Relaxed surfaces of CoNiSi (Pnma)

Miller indices refer to the conventional cell with roughly a = 4.9 Å, b = 3.7 Å, c = 7.0 Å. A slab's termination, or an adsorbate's site, needn't be the most stable one. Unless it was free, the lattice is the bulk crystal's, which may come from another functional.

A (210) slab (32 Co, 32 Ni and 32 Si atoms), relaxed in RPBE:
96
Lattice="8.9807 0 0 0.0277 14.2417 0 0 0 20.9996" pbc="T T F"
Si 6.362 0.824 7.049
Si 1.856 2.737 7.038
Si 6.375 7.945 7.049
Si 1.869 9.858 7.038
Co 8.632 1.461 7.135
Co 4.135 2.131 7.141
Co 8.646 8.582 7.135
Co 4.149 9.252 7.141
Ni 2.068 0.443 7.266
Ni 6.572 3.128 7.259
Ni 2.082 7.564 7.266
Ni 6.585 10.249 7.259
Ni 8.963 3.974 7.567
Si 4.687 4.43 7.645
Si 0.194 6.274 7.628
Ni 4.499 6.729 7.577
Ni 8.977 11.095 7.567
Si 4.701 11.551 7.645
Si 0.208 13.394 7.628
Ni 4.513 13.849 7.577
Co 2.385 4.985 7.684
Co 6.875 5.676 7.687
Co 2.399 12.106 7.684
Co 6.889 12.796 7.687
Si 3.287 0.81 9.141
Co 5.513 1.55 9.136
Co 1.031 2.025 9.135
Si 7.782 2.766 9.144
Si 3.301 7.931 9.141
Co 5.527 8.67 9.136
Co 1.045 9.146 9.135
Si 7.796 9.887 9.144
Ni 7.897 0.44 9.314
Ni 3.422 3.134 9.317
Ni 7.911 7.561 9.314
Ni 3.436 10.255 9.317
Ni 5.875 4.035 9.671
Si 1.473 4.326 9.721
Si 5.969 6.365 9.725
Ni 1.391 6.654 9.655
Ni 5.889 11.155 9.671
Si 1.487 11.447 9.721
Si 5.983 13.486 9.725
Ni 1.405 13.775 9.655
Co 8.228 5.06 9.795
Co 3.742 5.64 9.798
Co 8.242 12.181 9.795
Co 3.756 12.761 9.798
Co 2.413 1.486 11.202
Co 6.908 2.066 11.205
Co 2.427 8.607 11.202
Co 6.922 9.187 11.205
Ni 4.764 0.473 11.345
Si 0.186 0.761 11.275
Si 4.682 2.8 11.278
Ni 0.28 3.092 11.328
Ni 4.778 7.594 11.345
Si 0.2 7.882 11.275
Si 4.696 9.921 11.278
Ni 0.294 10.213 11.328
Ni 2.733 3.992 11.683
Ni 7.238 6.687 11.686
Ni 2.747 11.113 11.683
Ni 7.252 13.807 11.686
Si 7.354 4.361 11.855
Co 5.124 5.102 11.865
Co 0.642 5.577 11.863
Si 2.868 6.316 11.859
Si 7.368 11.481 11.855
Co 5.138 12.223 11.865
Co 0.656 12.698 11.863
Si 2.882 13.437 11.859
Co 8.261 1.451 13.312
Co 3.77 2.141 13.315
Co 8.275 8.572 13.312
Co 3.784 9.262 13.315
Ni 1.656 0.398 13.422
Si 5.961 0.853 13.371
Si 1.468 2.696 13.355
Ni 6.173 3.153 13.432
Ni 1.67 7.519 13.422
Si 5.975 7.974 13.371
Si 1.482 9.817 13.355
Ni 6.187 10.273 13.432
Ni 8.564 3.999 13.741
Ni 4.087 6.683 13.734
Ni 8.578 11.119 13.741
Ni 4.101 13.804 13.734
Co 2.02 4.995 13.859
Co 6.504 5.666 13.864
Co 2.034 12.116 13.859
Co 6.518 12.786 13.864
Si 4.3 4.39 13.962
Si 8.774 6.303 13.95
Si 4.313 11.51 13.962
Si 8.788 13.423 13.95

A (210) slab with C added as an adsorbate (1 C, 32 Co, 32 Ni and 32 Si atoms, net moment 0.3 μB), relaxed in RPBE with the first 48 atoms held:
97
Lattice="8.9807 0 0 0.0277 14.2417 0 0 0 20.9996" pbc="T T F"
Si 6.362 0.824 5.799
Si 1.856 2.737 5.788
Si 6.375 7.945 5.799
Si 1.869 9.858 5.788
Co 8.632 1.461 5.885
Co 4.135 2.131 5.891
Co 8.646 8.582 5.885
Co 4.149 9.252 5.891
Ni 2.068 0.443 6.016
Ni 6.572 3.128 6.009
Ni 2.082 7.564 6.016
Ni 6.585 10.249 6.009
Ni 8.963 3.974 6.317
Ni 4.499 6.729 6.327
Ni 8.977 11.095 6.317
Ni 4.513 13.849 6.327
Si 4.687 4.43 6.395
Co 2.385 4.985 6.434
Co 6.875 5.676 6.437
Si 0.194 6.274 6.378
Si 4.701 11.551 6.395
Co 2.399 12.106 6.434
Co 6.889 12.796 6.437
Si 0.208 13.394 6.378
Si 3.287 0.81 7.891
Co 5.513 1.55 7.886
Co 1.031 2.025 7.885
Si 7.782 2.766 7.894
Si 3.301 7.931 7.891
Co 5.527 8.67 7.886
Co 1.045 9.145 7.885
Si 7.796 9.887 7.894
Ni 7.897 0.44 8.064
Ni 3.422 3.134 8.067
Ni 7.911 7.561 8.064
Ni 3.436 10.255 8.067
Ni 5.875 4.035 8.421
Ni 1.391 6.654 8.405
Ni 5.889 11.155 8.421
Ni 1.405 13.775 8.405
Si 1.473 4.326 8.471
Co 8.228 5.06 8.545
Co 3.742 5.64 8.548
Si 5.969 6.365 8.475
Si 1.487 11.447 8.471
Co 8.242 12.181 8.545
Co 3.756 12.761 8.548
Si 5.983 13.486 8.475
Co 2.411 1.483 9.946
Co 6.912 2.053 9.942
Co 2.435 8.61 9.945
Co 6.911 9.202 9.939
Si 0.189 0.756 10.023
Si 4.688 2.793 10.026
Si 0.215 7.875 10.021
Si 4.688 9.925 10.026
Ni 4.762 0.472 10.09
Ni 0.277 3.088 10.066
Ni 4.788 7.587 10.113
Ni 0.296 10.209 10.078
Ni 2.738 3.983 10.42
Ni 2.746 11.119 10.434
Ni 7.254 13.803 10.429
Ni 7.234 6.717 10.492
Si 7.357 4.362 10.596
Co 5.125 5.09 10.618
Co 0.634 5.573 10.628
Si 2.869 6.304 10.602
Si 7.376 11.482 10.602
Co 5.137 12.236 10.614
Co 0.654 12.698 10.613
Si 2.883 13.438 10.609
Co 8.27 8.647 12.04
Si 5.957 0.834 12.118
Co 8.252 1.429 12.052
Co 3.755 2.131 12.061
Si 1.464 2.685 12.09
Ni 6.165 3.116 12.146
Ni 1.665 7.528 12.135
Co 3.769 9.301 12.062
Si 1.485 9.837 12.102
Ni 1.657 0.399 12.168
Si 5.86 8.072 12.186
Ni 6.159 10.329 12.163
Ni 8.561 3.938 12.486
Ni 4.068 6.654 12.488
Ni 8.583 11.144 12.495
Ni 4.092 13.812 12.49
Co 2.049 4.937 12.614
Co 6.5 5.571 12.627
Co 2.032 12.131 12.615
Co 6.522 12.806 12.613
Si 4.32 4.364 12.722
Si 4.301 11.53 12.719
Si 8.794 13.429 12.711
Si 8.977 6.154 12.852
C 7.402 7.198 12.859

A (210) slab with C added as an adsorbate (1 C, 32 Co, 32 Ni and 32 Si atoms, net moment 0.7 μB), relaxed in RPBE with the first 48 atoms held:
97
Lattice="8.9807 0 0 0.0277 14.2417 0 0 0 20.9996" pbc="T T F"
Si 6.362 0.824 5.799
Si 1.856 2.737 5.788
Si 6.375 7.945 5.799
Si 1.869 9.858 5.788
Co 8.632 1.461 5.885
Co 4.135 2.131 5.891
Co 8.646 8.582 5.885
Co 4.149 9.252 5.891
Ni 2.068 0.443 6.016
Ni 6.572 3.128 6.009
Ni 2.082 7.564 6.016
Ni 6.585 10.249 6.009
Ni 8.963 3.974 6.317
Ni 4.499 6.729 6.327
Ni 8.977 11.095 6.317
Ni 4.513 13.849 6.327
Si 4.687 4.43 6.395
Co 2.385 4.985 6.434
Co 6.875 5.676 6.437
Si 0.194 6.274 6.378
Si 4.701 11.551 6.395
Co 2.399 12.106 6.434
Co 6.889 12.796 6.437
Si 0.208 13.394 6.378
Si 3.287 0.81 7.891
Co 5.513 1.55 7.886
Co 1.031 2.025 7.885
Si 7.782 2.766 7.894
Si 3.301 7.931 7.891
Co 5.527 8.67 7.886
Co 1.045 9.145 7.885
Si 7.796 9.887 7.894
Ni 7.897 0.44 8.064
Ni 3.422 3.134 8.067
Ni 7.911 7.561 8.064
Ni 3.436 10.255 8.067
Ni 5.875 4.035 8.421
Ni 1.391 6.654 8.405
Ni 5.889 11.155 8.421
Ni 1.405 13.775 8.405
Si 1.473 4.326 8.471
Co 8.228 5.06 8.545
Co 3.742 5.64 8.548
Si 5.969 6.365 8.475
Si 1.487 11.447 8.471
Co 8.242 12.181 8.545
Co 3.756 12.761 8.548
Si 5.983 13.486 8.475
Co 2.432 1.482 9.944
Co 2.423 8.588 9.922
Si 0.2 0.782 10.014
Co 6.913 2.081 9.954
Si 4.685 2.783 10.017
Si 0.199 7.893 10.03
Co 6.92 9.216 9.979
Si 4.687 9.909 10.016
Ni 4.767 0.436 10.102
Ni 0.291 3.094 10.09
Ni 4.796 7.572 10.064
Ni 0.311 10.222 10.097
Ni 2.745 3.99 10.447
Ni 7.247 6.692 10.433
Ni 7.265 13.834 10.352
Ni 2.749 11.085 10.469
Si 7.366 4.371 10.604
Co 5.13 5.095 10.619
Co 0.647 5.583 10.604
Si 2.878 6.331 10.619
Si 7.386 11.503 10.605
Co 0.634 12.74 10.621
Co 5.144 12.166 10.728
Si 2.908 13.418 10.659
Co 3.813 2.077 12.034
Co 3.801 9.018 11.97
Si 5.945 0.938 12.102
Co 8.281 1.401 12.073
Si 1.496 2.738 12.118
Si 5.988 7.956 12.118
Co 8.261 8.587 12.069
Ni 1.748 0.468 12.184
Ni 6.185 3.188 12.188
Ni 1.644 7.538 12.156
Si 1.512 9.853 12.155
Ni 6.117 10.309 12.217
Ni 8.57 3.998 12.491
Ni 4.096 6.608 12.508
Ni 8.597 11.159 12.484
Co 1.998 5.04 12.614
Co 6.51 5.665 12.615
Co 1.94 12.206 12.6
Co 6.763 13.109 12.575
Ni 4.213 13.622 12.576
Si 4.247 4.314 12.683
Si 8.759 6.309 12.69
C 5.348 12.051 12.745
Si 3.793 11.025 12.897
Si 8.984 13.465 12.863

A (210) slab with C added as an adsorbate (1 C, 32 Co, 32 Ni and 32 Si atoms, net moment 1.1 μB), relaxed in RPBE with the first 48 atoms held:
97
Lattice="8.9807 0 0 0.0277 14.2417 0 0 0 20.9996" pbc="T T F"
Si 6.362 0.824 5.799
Si 1.856 2.737 5.788
Si 6.375 7.945 5.799
Si 1.869 9.858 5.788
Co 8.632 1.461 5.885
Co 4.135 2.131 5.891
Co 8.646 8.582 5.885
Co 4.149 9.252 5.891
Ni 2.068 0.443 6.016
Ni 6.572 3.128 6.009
Ni 2.082 7.564 6.016
Ni 6.585 10.249 6.009
Ni 8.963 3.974 6.317
Ni 4.499 6.729 6.327
Ni 8.977 11.095 6.317
Ni 4.513 13.849 6.327
Si 4.687 4.43 6.395
Co 2.385 4.985 6.434
Co 6.875 5.676 6.437
Si 0.194 6.274 6.378
Si 4.701 11.551 6.395
Co 2.399 12.106 6.434
Co 6.889 12.796 6.437
Si 0.208 13.394 6.378
Si 3.287 0.81 7.891
Co 5.513 1.55 7.886
Co 1.031 2.025 7.885
Si 7.782 2.766 7.894
Si 3.301 7.931 7.891
Co 5.527 8.67 7.886
Co 1.045 9.145 7.885
Si 7.796 9.887 7.894
Ni 7.897 0.44 8.064
Ni 3.422 3.134 8.067
Ni 7.911 7.561 8.064
Ni 3.436 10.255 8.067
Ni 5.875 4.035 8.421
Ni 1.391 6.654 8.405
Ni 5.889 11.155 8.421
Ni 1.405 13.775 8.405
Si 1.473 4.326 8.471
Co 8.228 5.06 8.545
Co 3.742 5.64 8.548
Si 5.969 6.365 8.475
Si 1.487 11.447 8.471
Co 8.242 12.181 8.545
Co 3.756 12.761 8.548
Si 5.983 13.486 8.475
Si 0.192 0.762 10.022
Co 2.421 1.478 9.955
Co 6.902 2.072 9.959
Si 4.679 2.8 10.032
Si 0.198 7.886 10.005
Co 2.441 8.58 9.989
Co 6.93 9.227 9.975
Si 4.694 9.909 9.983
Ni 4.776 0.466 10.094
Ni 0.264 3.09 10.075
Ni 4.786 7.592 10.084
Ni 0.316 10.213 10.092
Ni 2.715 3.985 10.421
Ni 7.227 6.706 10.439
Ni 2.743 11.094 10.411
Ni 7.253 13.813 10.408
Si 7.323 4.378 10.585
Co 5.085 5.129 10.622
Co 0.604 5.575 10.618
Si 2.845 6.285 10.599
Si 7.426 11.521 10.638
Co 0.683 12.72 10.627
Si 2.93 13.415 10.634
Co 5.142 12.178 10.671
Co 8.298 8.595 12.047
Si 5.996 0.904 12.1
Co 8.288 1.398 12.067
Co 3.736 2.205 12.087
Si 1.425 2.683 12.105
Si 6.006 8.057 12.085
Si 1.552 9.82 12.134
Ni 1.723 0.409 12.187
Ni 6.124 3.196 12.16
Ni 1.522 7.399 12.203
Co 3.949 9.593 12.195
Ni 6.361 10.348 12.262
Ni 8.511 3.978 12.473
Ni 3.976 6.942 12.526
Ni 8.693 11.149 12.523
Ni 4.158 13.899 12.5
Co 2.004 4.922 12.606
Co 6.361 5.735 12.61
Co 2.191 12.129 12.598
Co 6.638 12.88 12.632
Si 4.272 4.497 12.725
Si 8.597 6.258 12.67
Si 8.923 13.418 12.771
C 2.838 8.418 12.92
Si 4.568 11.711 12.941

A (210) slab with O added as an adsorbate (32 Co, 32 Ni, 1 O and 32 Si atoms, net moment 0.2 μB), relaxed in RPBE with the first 48 atoms held:
97
Lattice="8.9807 0 0 0.0277 14.2417 0 0 0 20.9996" pbc="T T F"
Si 6.362 0.824 5.799
Si 1.856 2.737 5.788
Si 6.375 7.945 5.799
Si 1.869 9.858 5.788
Co 8.632 1.461 5.885
Co 4.135 2.131 5.891
Co 8.646 8.582 5.885
Co 4.149 9.252 5.891
Ni 2.068 0.443 6.016
Ni 6.572 3.128 6.009
Ni 2.082 7.564 6.016
Ni 6.585 10.249 6.009
Ni 8.963 3.974 6.317
Ni 4.499 6.729 6.327
Ni 8.977 11.095 6.317
Ni 4.513 13.849 6.327
Si 4.687 4.43 6.395
Co 2.385 4.985 6.434
Co 6.875 5.676 6.437
Si 0.194 6.274 6.378
Si 4.701 11.551 6.395
Co 2.399 12.106 6.434
Co 6.889 12.796 6.437
Si 0.208 13.394 6.378
Si 3.287 0.81 7.891
Co 5.513 1.55 7.886
Co 1.031 2.025 7.885
Si 7.782 2.766 7.894
Si 3.301 7.931 7.891
Co 5.527 8.67 7.886
Co 1.045 9.145 7.885
Si 7.796 9.887 7.894
Ni 7.897 0.44 8.064
Ni 3.422 3.134 8.067
Ni 7.911 7.561 8.064
Ni 3.436 10.255 8.067
Ni 5.875 4.035 8.421
Ni 1.391 6.654 8.405
Ni 5.889 11.155 8.421
Ni 1.405 13.775 8.405
Si 1.473 4.326 8.471
Co 8.228 5.06 8.545
Co 3.742 5.64 8.548
Si 5.969 6.365 8.475
Si 1.487 11.447 8.471
Co 8.242 12.181 8.545
Co 3.756 12.761 8.548
Si 5.983 13.486 8.475
Co 2.423 1.496 9.945
Co 6.909 2.064 9.935
Co 2.428 8.611 9.947
Co 6.928 9.166 9.926
Si 0.19 0.769 10.003
Si 4.686 2.796 10.027
Si 0.203 7.883 10.014
Si 4.693 9.918 10.028
Ni 4.779 0.47 10.101
Ni 0.288 3.103 10.066
Ni 4.783 7.593 10.098
Ni 0.29 10.229 10.086
Ni 2.744 3.999 10.436
Ni 7.243 6.678 10.446
Ni 2.741 11.114 10.427
Ni 7.259 13.808 10.511
Si 7.353 4.346 10.601
Co 5.127 5.101 10.614
Co 0.643 5.58 10.612
Si 2.869 6.325 10.608
Si 7.364 11.468 10.602
Co 5.136 12.212 10.609
Si 2.869 13.441 10.594
Co 0.621 12.724 10.662
Co 8.28 1.554 12.002
Co 8.269 8.603 12.02
Si 5.991 0.831 12.148
Co 3.774 2.135 12.064
Si 1.477 2.732 12.105
Si 5.99 7.919 12.143
Co 3.746 9.222 12.063
Si 1.469 9.824 12.097
Ni 6.122 10.203 12.094
Ni 1.697 0.442 12.171
Ni 6.166 3.135 12.171
Ni 1.652 7.524 12.164
Ni 8.568 4.04 12.492
Ni 4.076 6.674 12.494
Ni 8.58 11.098 12.535
Ni 4.09 13.811 12.467
Co 2.019 5.019 12.605
Co 6.481 5.632 12.624
Co 2.052 12.122 12.597
Si 4.287 4.378 12.704
Si 8.726 6.348 12.674
Si 4.28 11.484 12.677
Co 6.367 12.692 12.675
Si 8.79 13.651 12.675
O 8.009 12.636 13.755
